Relaxed crystal structures

Ta5B3 (I4/mmm), relaxed in r2SCAN:
{"group": "I4/mmm", "cell": {"a": 3.171, "c": 22.553}, "sites": [["Ta", "2a", 0, 0, 0], ["Ta", "4e", 0, 0, 0.2012], ["Ta", "4e", 0, 0, 0.4006], ["B", "2b", 0, 0, 0.5], ["B", "4e", 0, 0, 0.3019]]}

Ta5B3 (I4/mcm), relaxed in r2SCAN:
{"group": "I4/mcm", "cell": {"a": 6.086, "c": 11.344}, "sites": [["Ta", "4c", 0, 0, 0], ["Ta", "16l", 0.1703, 0.6703, 0.1426], ["B", "4a", 0, 0, 0.25], ["B", "8h", 0.3848, 0.8848, 0]]}

Ta5B3 (Cmcm), relaxed in r2SCAN:
{"group": "Cmcm", "cell": {"a": 3.285, "b": 39.734, "c": 3.175}, "sites": [["Ta", "4c", 0, 0.0318, 0.25], ["Ta", "4c", 0, 0.4227, 0.25], ["Ta", "4c", 0, 0.6413, 0.25], ["Ta", "4c", 0, 0.8137, 0.25], ["Ta", "4c", 0, 0.7283, 0.25], ["B", "4c", 0, 0.4868, 0.25], ["B", "4c", 0, 0.096, 0.25], ["B", "4c", 0, 0.8778, 0.25]]}

Ta5B3 (P2/m), relaxed in r2SCAN:
{"group": "P2/m", "cell": {"a": 13.234, "b": 3.283, "c": 19.222, "beta": 96.59}, "sites": [["Ta", "2m", 0.1208, 0, 0.9236], ["Ta", "2m", 0.3279, 0, 0.0262], ["Ta", "2m", 0.5436, 0, 0.1238], ["Ta", "2m", 0.7617, 0, 0.2138], ["Ta", "2m", 0.4472, 0, 0.7152], ["Ta", "2m", 0.6569, 0, 0.8167], ["Ta", "2m", 0.8749, 0, 0.9085], ["Ta", "2m", 0.5532, 0, 0.573], ["Ta", "2m", 0.7792, 0, 0.6737], ["Ta", "2m", 1.006, 0, 0.7763], ["Ta", "2m", 0.6801, 0, 0.4386], ["Ta", "2m", 0.8999, 0, 0.5285], ["Ta", "2m", 0.1106, 0, 0.6323], ["Ta", "1b", 0, 0.5, 0], ["Ta", "1e", 0.5, 0.5, 0], ["Ta", "2n", 0.2887, 0.5, 0.9044], ["Ta", "2n", 0.2788, 0.5, 0.6735], ["Ta", "2n", 0.6137, 0.5, 0.6935], ["Ta", "2n", 0.8287, 0.5, 0.7904], ["Ta", "2n", 0.7299, 0.5, 0.5566], ["Ta", "2n", 0.9445, 0.5, 0.6535], ["B", "2n", 0.1927, 0.5, 0.0121], ["B", "2n", 0.4087, 0.5, 0.1067], ["B", "2n", 0.621, 0.5, 0.2058], ["B", "2n", 0.1233, 0.5, 0.8294], ["B", "2n", 0.5228, 0.5, 0.8004], ["B", "2n", 0.7364, 0.5, 0.8969], ["B", "2n", 0.8214, 0.5, 0.447], ["B", "2n", 0.0341, 0.5, 0.5467], ["B", "2n", 0.4433, 0.5, 0.6179], ["B", "2n", 0.5642, 0.5, 0.4818], ["B", "2n", 0.9972, 0.5, 0.8681], ["B", "2n", 0.1151, 0.5, 0.7298]]}

TaB (Cmcm), no spin, relaxed in r2SCAN:
{"group": "Cmcm", "cell": {"a": 3.279, "b": 8.683, "c": 3.155}, "sites": [["Ta", "4c", 0, 0.1455, 0.25], ["B", "4c", 0, 0.44, 0.25]]}

Ta5B3 (P2/m), relaxed in r2SCAN:
{"group": "P2/m", "cell": {"a": 13.851, "b": 3.299, "c": 13.741, "beta": 89.51}, "sites": [["Ta", "1c", 0, 0, 0.5], ["Ta", "1d", 0.5, 0, 0], ["Ta", "2m", 0.1952, 0, 0.906], ["Ta", "2m", 0.5981, 0, 0.6991], ["Ta", "2m", 0.1016, 0, 0.1955], ["Ta", "2m", 0.2987, 0, 0.6006], ["Ta", "2n", 0.0346, 0.5, 0.8906], ["Ta", "2n", 0.4332, 0.5, 0.694], ["Ta", "2n", 0.836, 0.5, 0.493], ["Ta", "2n", 0.2357, 0.5, 0.2947], ["Ta", "2n", 0.6374, 0.5, 0.0935], ["Ta", "2n", 0.2059, 0.5, 0.0699], ["Ta", "2n", 0.5896, 0.5, 0.8631], ["Ta", "2n", 0.9924, 0.5, 0.666], ["Ta", "2n", 0.3938, 0.5, 0.4649], ["Ta", "2n", 0.7956, 0.5, 0.262], ["B", "2m", 0.4616, 0, 0.8217], ["B", "2m", 0.8647, 0, 0.6224], ["B", "2m", 0.2649, 0, 0.4218], ["B", "2m", 0.6681, 0, 0.2202], ["B", "2m", 0.2821, 0, 0.1672], ["B", "2m", 0.6753, 0, 0.9635], ["B", "2m", 0.0765, 0, 0.7673], ["B", "2m", 0.4778, 0, 0.565], ["B", "2m", 0.8795, 0, 0.363]]}

Ta5B3 (I4/mcm), relaxed in r2SCAN:
{"group": "I4/mcm", "cell": {"a": 6.154, "c": 44.554}, "sites": [["Ta", "8h", 0.1774, 0.6774, 0], ["Ta", "16l", 0.1773, 0.6773, 0.074], ["Ta", "16l", 0.1766, 0.6766, 0.1479], ["Ta", "16l", 0.1716, 0.6716, 0.2211], ["Ta", "8f", 0, 0, 0.037], ["Ta", "8f", 0, 0, 0.1107], ["Ta", "8f", 0, 0, 0.1846], ["B", "16l", 0.3917, 0.8917, 0.037], ["B", "16l", 0.3915, 0.8915, 0.111], ["B", "16l", 0.3896, 0.8896, 0.1853]]}

Ta20B13 (I4/mcm), no spin, relaxed in r2SCAN:
{"group": "I4/mcm", "cell": {"a": 6.161, "c": 44.21}, "sites": [["Ta", "8h", 0.1772, 0.6772, 0], ["Ta", "16l", 0.1771, 0.6771, 0.0745], ["Ta", "16l", 0.1761, 0.6761, 0.149], ["Ta", "16l", 0.1708, 0.6708, 0.2227], ["Ta", "8f", 0, 0, 0.0373], ["Ta", "8f", 0, 0, 0.1117], ["Ta", "8f", 0, 0, 0.186], ["B", "16l", 0.3916, 0.8916, 0.0372], ["B", "16l", 0.3913, 0.8913, 0.1118], ["B", "16l", 0.3879, 0.8879, 0.1866], ["B", "4a", 0, 0, 0.25]]}
